Relaxed structures: Pm-3m YZn(100) on P63/mmc Ru(10-11)

3 cells of YZn(100) on 3 of Ru(10-11), with [011] along [2-1-1-3]; the film is strained by +4.9% and −0.8% in the plane and −1.8% along its normal. The learned potential PET-MAD placed the film on the substrate, for up to three pairs of terminations. DFT then relaxed up to 6 Å on each side of the interface, with the rest of the substrate held and the rest of the film rigid, and the same atoms of each slab alone.

The strained slab of Pm-3m YZn(100) alone (12 Y and 12 Zn atoms), relaxed in r2SCAN+rVV10:
24
Lattice="1.3496 4.8653 0 -8.0975 0 0 0 0 25.6" pbc="T T F"
Zn -0.449 0.834 6.8
Zn -5.394 2.453 6.803
Zn -2.261 4.067 6.803
Y -6.077 0.02 8.392
Y -2.924 1.638 8.392
Y 0.223 3.264 8.39
Zn -0.452 0.832 10.172
Zn -5.4 2.453 10.172
Zn -2.253 4.072 10.173
Y -6.077 0.02 11.885
Y -2.928 1.641 11.885
Y 0.221 3.263 11.885
Zn -0.453 0.831 13.629
Zn -5.402 2.452 13.629
Zn -2.253 4.074 13.629
Y -6.075 0.019 15.357
Y -2.926 1.641 15.357
Y 0.223 3.263 15.357
Zn -0.452 0.829 17.168
Zn -5.4 2.451 17.168
Zn -2.251 4.073 17.168
Y -6.076 0.015 18.752
Y -2.927 1.637 18.752
Y 0.222 3.259 18.752

The interface (36 Ru, 12 Y and 12 Zn atoms), relaxed in r2SCAN+rVV10:
60
Lattice="1.3496 4.8653 0 -8.0975 0 0 0 0 38.4" pbc="T T F"
Ru -5.4 4.692 6.893
Ru -2.7 4.692 6.893
Ru -0.001 4.692 6.893
Ru -6.748 2.472 7.177
Ru -4.049 2.472 7.177
Ru -1.35 2.472 7.177
Ru -5.4 0.918 8.849
Ru -2.701 0.918 8.849
Ru -0.002 0.918 8.849
Ru -5.399 3.544 9.153
Ru -2.7 3.544 9.153
Ru 0 3.544 9.153
Ru -6.749 2.057 10.903
Ru -4.049 2.057 10.903
Ru -1.35 2.057 10.903
Ru -6.748 4.677 11.239
Ru -4.049 4.677 11.239
Ru -1.35 4.677 11.239
Ru -5.403 3.182 12.939
Ru -2.699 3.188 12.94
Ru 0.003 3.179 12.944
Ru -6.754 0.927 13.285
Ru -4.053 0.925 13.264
Ru -1.349 0.924 13.281
Ru -6.738 4.318 15.008
Ru -4.059 4.33 14.993
Ru -1.354 4.306 14.981
Ru -2.705 2.049 15.3
Ru 0.009 2.032 15.359
Ru -5.432 2.078 15.356
Ru -1.391 0.516 16.999
Ru -4.051 0.592 16.985
Ru -6.727 0.517 17.097
Ru -1.381 3.12 17.286
Ru -3.978 3.188 17.281
Ru -6.803 3.188 17.379
Y -0.183 1.184 19.395
Y -5.201 2.706 19.572
Y -2.006 4.484 19.552
Zn -5.887 0.311 21.419
Zn -2.667 2.011 21.418
Zn 0.454 3.589 21.363
Y -0.23 1.157 23.017
Y -5.183 2.764 23.049
Y -2.029 4.415 23.046
Zn -5.856 0.346 24.754
Zn -2.706 1.968 24.754
Zn 0.443 3.589 24.754
Y -0.232 1.157 26.498
Y -5.181 2.778 26.498
Y -2.032 4.4 26.498
Zn -5.852 0.346 28.217
Zn -2.703 1.968 28.217
Zn 0.446 3.59 28.217
Y -0.233 1.153 29.992
Y -5.181 2.775 29.992
Y -2.032 4.396 29.992
Zn -5.854 0.343 31.532
Zn -2.705 1.965 31.532
Zn 0.444 3.586 31.532

The strained slab of Pm-3m YZn(100) alone (12 Y and 12 Zn atoms), relaxed in r2SCAN+rVV10:
24
Lattice="1.3496 4.8653 0 -8.0975 0 0 0 0 25.6" pbc="T T F"
Y -0.246 1.109 6.87
Y -5.193 2.73 6.87
Y -2.045 4.353 6.87
Zn -5.869 0.298 8.435
Zn -2.719 1.919 8.435
Zn 0.429 3.541 8.435
Y -0.245 1.109 10.245
Y -5.194 2.731 10.245
Y -2.045 4.352 10.245
Zn -5.869 0.298 11.977
Zn -2.72 1.92 11.977
Zn 0.429 3.542 11.977
Y -0.246 1.109 13.721
Y -5.195 2.731 13.721
Y -2.046 4.353 13.721
Zn -5.866 0.299 15.441
Zn -2.717 1.92 15.441
Zn 0.432 3.542 15.441
Y -0.247 1.105 17.216
Y -5.195 2.727 17.216
Y -2.046 4.349 17.216
Zn -5.868 0.295 18.755
Zn -2.719 1.917 18.755
Zn 0.43 3.539 18.755
